Relaxed crystal structures

NiZnAsBr (I4/mmm), relaxed in r2SCAN+rVV10:
{"group": "I4/mmm", "cell": {"a": 3.977, "c": 22.642}, "sites": [["Ni", "4d", 0, 0.5, 0.25], ["Zn", "4e", 0, 0, 0.1776], ["As", "4e", 0, 0, 0.3087], ["Br", "4e", 0, 0, 0.0778]]}

NiZnAsBr (Pmmn), relaxed in r2SCAN+rVV10:
{"group": "Pmmn", "origin": 1, "cell": {"a": 3.703, "b": 4.062, "c": 11.288}, "sites": [["Ni", "2a", 0, 0, 0.0152], ["Zn", "2a", 0, 0, 0.2425], ["As", "2b", 0, 0.5, 0.1116], ["Br", "2b", 0, 0.5, 0.6205]]}

NiZnAsBr (P-3m1), relaxed in r2SCAN+rVV10:
{"group": "P-3m1", "cell": {"a": 3.662, "c": 14.137}, "sites": [["Ni", "2d", "1/3", "2/3", 0.0524], ["As", "2d", "1/3", "2/3", 0.8832], ["Zn", "2d", "1/3", "2/3", 0.7168], ["Br", "2d", "1/3", "2/3", 0.3842]]}

NiZnAsBr (P-3m1), relaxed in r2SCAN+rVV10:
{"group": "P-3m1", "cell": {"a": 3.648, "c": 127.369}, "sites": [["Zn", "1a", 0, 0, 0], ["Zn", "2d", "1/3", "2/3", 0.0105], ["Zn", "2c", 0, 0, 0.0213], ["Zn", "2d", "1/3", "2/3", 0.0323], ["Zn", "2c", 0, 0, 0.0423], ["Ni", "2d", "1/3", "2/3", 0.0527], ["Ni", "2d", "1/3", "2/3", 0.0719], ["Ni", "2d", "1/3", "2/3", 0.0912], ["Ni", "2d", "1/3", "2/3", 0.1106], ["Ni", "2d", "1/3", "2/3", 0.13], ["Ni", "2d", "1/3", "2/3", 0.1493], ["Ni", "2d", "1/3", "2/3", 0.1686], ["Ni", "2d", "1/3", "2/3", 0.188], ["Ni", "2d", "1/3", "2/3", 0.2075], ["Ni", "2d", "1/3", "2/3", 0.227], ["As", "2c", 0, 0, 0.062], ["As", "2d", "2/3", "1/3", 0.0815], ["As", "2c", 0, 0, 0.101], ["As", "2d", "2/3", "1/3", 0.1203], ["As", "2c", 0, 0, 0.1396], ["As", "2d", "2/3", "1/3", 0.159], ["As", "2c", 0, 0, 0.1784], ["As", "2d", "2/3", "1/3", 0.1976], ["As", "2c", 0, 0, 0.2168], ["As", "2d", "2/3", "1/3", 0.2351], ["Zn", "2d", "2/3", "1/3", 0.2535], ["Br", "2d", "1/3", "2/3", 0.2648], ["Zn", "2c", 0, 0, 0.3024], ["Zn", "2c", 0, 0, 0.3518], ["Zn", "2c", 0, 0, 0.4012], ["Zn", "2c", 0, 0, 0.4506], ["Zn", "1b", 0, 0, 0.5], ["Br", "2d", "2/3", "1/3", 0.2906], ["Br", "2d", "2/3", "1/3", 0.34], ["Br", "2d", "2/3", "1/3", 0.3894], ["Br", "2d", "2/3", "1/3", 0.4388], ["Br", "2d", "2/3", "1/3", 0.4882], ["Br", "2d", "1/3", "2/3", 0.3142], ["Br", "2d", "1/3", "2/3", 0.3636], ["Br", "2d", "1/3", "2/3", 0.413], ["Br", "2d", "1/3", "2/3", 0.4624]]}

NiZn2As2Br2 (P-3m1), relaxed in r2SCAN+rVV10:
{"group": "P-3m1", "cell": {"a": 3.683, "c": 13.036}, "sites": [["Ni", "1a", 0, 0, 0], ["As", "2d", "1/3", "2/3", 0.0838], ["Zn", "2d", "1/3", "2/3", 0.2655], ["Br", "2d", "2/3", "1/3", 0.3747]]}

NiZnAsBr (R-3m), relaxed in r2SCAN+rVV10:
{"group": "R-3m", "cell": {"a": 3.807, "c": 37.039}, "sites": [["Ni", "6c", 0, 0, 0.3537], ["As", "6c", 0, 0, 0.7078], ["Zn", "6c", 0, 0, 0.4189], ["Br", "6c", 0, 0, 0.1236]]}

NiZnAsBr (P3m1), relaxed in r2SCAN+rVV10:
{"group": "P3m1", "cell": {"a": 3.753, "c": 120.973}, "sites": [["Br", "1a", 0, 0, 0], ["Zn", "1c", "2/3", "1/3", 0.0119], ["As", "1b", "1/3", "2/3", 0.0253], ["Ni", "1c", "2/3", "1/3", 0.0322], ["Ni", "1b", "1/3", "2/3", 0.0443], ["As", "1c", "2/3", "1/3", 0.0519], ["Zn", "1b", "1/3", "2/3", 0.0643], ["Ni", "1c", "2/3", "1/3", 0.0728], ["As", "1a", 0, 0, 0.0803], ["Zn", "1c", "2/3", "1/3", 0.0929], ["Ni", "1a", 0, 0, 0.1013], ["As", "1b", "1/3", "2/3", 0.1091], ["Zn", "1a", 0, 0, 0.1214], ["Ni", "1b", "1/3", "2/3", 0.1299], ["As", "1c", "2/3", "1/3", 0.1377], ["Zn", "1b", "1/3", "2/3", 0.15], ["Ni", "1c", "2/3", "1/3", 0.1584], ["As", "1a", 0, 0, 0.1668], ["Ni", "1c", "2/3", "1/3", 0.178], ["As", "1b", "1/3", "2/3", 0.1877], ["Ni", "1c", "2/3", "1/3", 0.1977], ["As", "1a", 0, 0, 0.2077], ["Ni", "1c", "2/3", "1/3", 0.2176], ["As", "1b", "1/3", "2/3", 0.2276], ["Ni", "1c", "2/3", "1/3", 0.2375], ["As", "1a", 0, 0, 0.2475], ["Ni", "1c", "2/3", "1/3", 0.2574], ["As", "1b", "1/3", "2/3", 0.2674], ["Ni", "1c", "2/3", "1/3", 0.2774], ["As", "1a", 0, 0, 0.2873], ["Ni", "1c", "2/3", "1/3", 0.2972], ["As", "1b", "1/3", "2/3", 0.3071], ["Ni", "1c", "2/3", "1/3", 0.3172], ["As", "1a", 0, 0, 0.3269], ["Ni", "1c", "2/3", "1/3", 0.3374], ["As", "1b", "1/3", "2/3", 0.3463], ["Zn", "1c", "2/3", "1/3", 0.358], ["Ni", "1b", "1/3", "2/3", 0.3666], ["As", "1a", 0, 0, 0.3746], ["Zn", "1b", "1/3", "2/3", 0.3868], ["Ni", "1a", 0, 0, 0.3953], ["As", "1c", "2/3", "1/3", 0.4033], ["Zn", "1a", 0, 0, 0.4155], ["Ni", "1c", "2/3", "1/3", 0.4241], ["As", "1b", "1/3", "2/3", 0.4319], ["Zn", "1c", "2/3", "1/3", 0.4442], ["Ni", "1b", "1/3", "2/3", 0.453], ["As", "1a", 0, 0, 0.4603], ["Zn", "1b", "1/3", "2/3", 0.4731], ["Ni", "1a", 0, 0, 0.4818], ["As", "1c", "2/3", "1/3", 0.4879], ["Zn", "1a", 0, 0, 0.5018], ["Br", "1b", "1/3", "2/3", 0.5136], ["Br", "1c", "2/3", "1/3", 0.5403], ["Zn", "1a", 0, 0, 0.5524], ["Br", "1b", "1/3", "2/3", 0.5645], ["Br", "1c", "2/3", "1/3", 0.5914], ["Zn", "1a", 0, 0, 0.6035], ["Br", "1b", "1/3", "2/3", 0.6156], ["Br", "1c", "2/3", "1/3", 0.6425], ["Zn", "1a", 0, 0, 0.6546], ["Br", "1b", "1/3", "2/3", 0.6667], ["Br", "1c", "2/3", "1/3", 0.6935], ["Zn", "1a", 0, 0, 0.7057], ["Br", "1b", "1/3", "2/3", 0.7178], ["Br", "1c", "2/3", "1/3", 0.7446], ["Zn", "1a", 0, 0, 0.7568], ["Br", "1b", "1/3", "2/3", 0.7689], ["Br", "1c", "2/3", "1/3", 0.7957], ["Zn", "1a", 0, 0, 0.8079], ["Br", "1b", "1/3", "2/3", 0.82], ["Br", "1c", "2/3", "1/3", 0.8469], ["Zn", "1a", 0, 0, 0.859], ["Br", "1b", "1/3", "2/3", 0.8711], ["Br", "1c", "2/3", "1/3", 0.898], ["Zn", "1a", 0, 0, 0.9101], ["Br", "1b", "1/3", "2/3", 0.9222], ["Br", "1c", "2/3", "1/3", 0.949], ["Zn", "1a", 0, 0, 0.9612], ["Br", "1b", "1/3", "2/3", 0.9733]]}

NiZnAsBr (Pm), relaxed in r2SCAN+rVV10:
{"group": "Pm", "cell": {"a": 6.493, "b": 3.8, "c": 64.021, "beta": 88.68}, "sites": [["Br", "1a", 0, 0, 0], ["Br", "1b", 0.5024, 0.5, -0.0005], ["Zn", "1a", 0.6614, 0, 0.0222], ["Zn", "1b", 0.1637, 0.5, 0.0221], ["As", "1a", 0.3237, 0, 0.0476], ["As", "1b", 0.8234, 0.5, 0.0477], ["Ni", "1a", 0.6558, 0, 0.0603], ["Ni", "1b", 0.1559, 0.5, 0.0602], ["Ni", "1a", 0.3147, 0, 0.0829], ["Ni", "1b", 0.8148, 0.5, 0.0829], ["As", "1a", 0.6493, 0, 0.0972], ["As", "1b", 0.1493, 0.5, 0.0972], ["Ni", "1a", 0.3241, 0, 0.1202], ["Ni", "1b", 0.8242, 0.5, 0.1202], ["As", "1a", 0.9843, 0, 0.1369], ["As", "1b", 0.4843, 0.5, 0.1369], ["Zn", "1a", 0.3145, 0, 0.1587], ["Zn", "1b", 0.8144, 0.5, 0.1587], ["Ni", "1a", 0.9753, 0, 0.1747], ["Ni", "1b", 0.4752, 0.5, 0.1747], ["As", "1a", 0.6366, 0, 0.1898], ["As", "1b", 0.1365, 0.5, 0.1898], ["Ni", "1a", 0.9651, 0, 0.212], ["Ni", "1b", 0.4651, 0.5, 0.212], ["As", "1a", 0.2962, 0, 0.2286], ["As", "1b", 0.7962, 0.5, 0.2286], ["Zn", "1a", 0.9548, 0, 0.2505], ["Zn", "1b", 0.4548, 0.5, 0.2505], ["Ni", "1a", 0.2867, 0, 0.2664], ["Ni", "1b", 0.7867, 0.5, 0.2664], ["As", "1a", 0.6193, 0, 0.2815], ["As", "1b", 0.1193, 0.5, 0.2815], ["Ni", "1a", 0.2836, 0, 0.3037], ["Ni", "1b", 0.7836, 0.5, 0.3037], ["As", "1a", 0.9446, 0, 0.3202], ["As", "1b", 0.4447, 0.5, 0.3202], ["Zn", "1a", 0.2753, 0, 0.3422], ["Zn", "1b", 0.7754, 0.5, 0.3422], ["Ni", "1a", 0.9362, 0, 0.358], ["Ni", "1b", 0.4362, 0.5, 0.358], ["As", "1a", 0.5971, 0, 0.3731], ["As", "1b", 0.0971, 0.5, 0.3731], ["Ni", "1a", 0.9246, 0, 0.3954], ["Ni", "1b", 0.4247, 0.5, 0.3953], ["As", "1a", 0.2563, 0, 0.4113], ["As", "1b", 0.7562, 0.5, 0.4113], ["Zn", "1a", 0.9155, 0, 0.4339], ["Zn", "1b", 0.416, 0.5, 0.4339], ["Ni", "1a", 0.2476, 0, 0.4498], ["Ni", "1b", 0.7473, 0.5, 0.4499], ["As", "1a", 0.5798, 0, 0.4616], ["As", "1b", 0.0802, 0.5, 0.4615], ["Zn", "1a", 0.243, 0, 0.4876], ["Zn", "1b", 0.7399, 0.5, 0.4877], ["Br", "1a", 0.9039, 0, 0.5096], ["Br", "1b", 0.401, 0.5, 0.5101], ["Br", "1b", 0.7356, 0.5, 0.5578], ["Zn", "1a", 0.8668, 0, 0.5766], ["Br", "1a", 0.2384, 0, 0.5736], ["Zn", "1a", 0.3583, 0, 0.609], ["Br", "1a", 0.7293, 0, 0.6118], ["Br", "1b", 0.222, 0.5, 0.6282], ["Br", "1b", 0.7142, 0.5, 0.6646], ["Zn", "1a", 0.8389, 0, 0.684], ["Br", "1a", 0.2118, 0, 0.6823], ["Zn", "1a", 0.331, 0, 0.7177], ["Br", "1a", 0.7033, 0, 0.7192], ["Br", "1b", 0.1976, 0.5, 0.737], ["Br", "1b", 0.6893, 0.5, 0.7728], ["Zn", "1a", 0.8137, 0, 0.7922], ["Br", "1a", 0.1866, 0, 0.7906], ["Zn", "1a", 0.306, 0, 0.8259], ["Br", "1a", 0.6782, 0, 0.8275], ["Br", "1b", 0.1724, 0.5, 0.8452], ["Br", "1b", 0.6634, 0.5, 0.8816], ["Zn", "1a", 0.7909, 0, 0.9008], ["Br", "1a", 0.1631, 0, 0.8981], ["Zn", "1a", 0.2845, 0, 0.9333], ["Br", "1a", 0.6548, 0, 0.9362], ["Br", "1b", 0.1445, 0.5, 0.952]]}

NiZnAsBr (P3m1), relaxed in r2SCAN+rVV10:
{"group": "P3m1", "cell": {"a": 3.738, "c": 12.245}, "sites": [["Br", "1a", 0, 0, 0], ["Zn", "1b", "1/3", "2/3", 0.1242], ["Ni", "1a", 0, 0, 0.2134], ["As", "1c", "2/3", "1/3", 0.2999], ["Ni", "1a", 0, 0, 0.4106], ["As", "1b", "1/3", "2/3", 0.4899], ["Zn", "1a", 0, 0, 0.6184], ["Br", "1c", "2/3", "1/3", 0.7398]]}

Ni2ZnAs2 (R-3m), relaxed in r2SCAN+rVV10:
{"group": "R-3m", "cell": {"a": 3.796, "c": 18.775}, "sites": [["Ni", "6c", 0, 0, 0.3725], ["As", "6c", 0, 0, 0.7496], ["Zn", "3b", 0, 0, 0.5]]}

NiZnAsBr (P21/m), relaxed in r2SCAN+rVV10:
{"group": "P2_1/m", "cell": {"a": 6.891, "b": 3.7, "c": 36.064, "beta": 94.27}, "sites": [["Ni", "2e", 0.0071, 0.25, 0.3705], ["Ni", "2e", 0.2802, 0.25, 0.5643], ["Ni", "2e", 0.5895, 0.25, 0.5325], ["Ni", "2e", 0.6783, 0.25, 0.3318], ["Ni", "2e", 0.8345, 0.25, 0.6671], ["Ni", "2e", 0.95, 0.25, 0.5271], ["Zn", "2e", 0.366, 0.25, 0.3616], ["Zn", "2e", 0.5421, 0.25, 0.9337], ["Zn", "2e", 0.6415, 0.25, 0.2646], ["Zn", "2e", 0.7991, 0.25, 0.5949], ["Zn", "2e", 0.8624, 0.25, 0.7358], ["Zn", "2e", 0.9049, 0.25, 0.8853], ["As", "2e", 0.2178, 0.25, 0.629], ["As", "2e", 0.2603, 0.25, 0.4973], ["As", "2e", 0.5032, 0.25, 0.4277], ["As", "2e", 0.5174, 0.25, 0.6876], ["As", "2e", 0.9445, 0.25, 0.4333], ["As", "2e", 0.9912, 0.25, 0.3061], ["Br", "2e", 0.2155, 0.25, 0.7751], ["Br", "2e", 0.2958, 0.25, 0.2257], ["Br", "2e", 0.5598, 0.25, 0.8667], ["Br", "2e", 0.6325, 0.25, 0.0427], ["Br", "2e", 0.887, 0.25, 0.9522], ["Br", "2e", 0.9237, 0.25, 0.139]]}
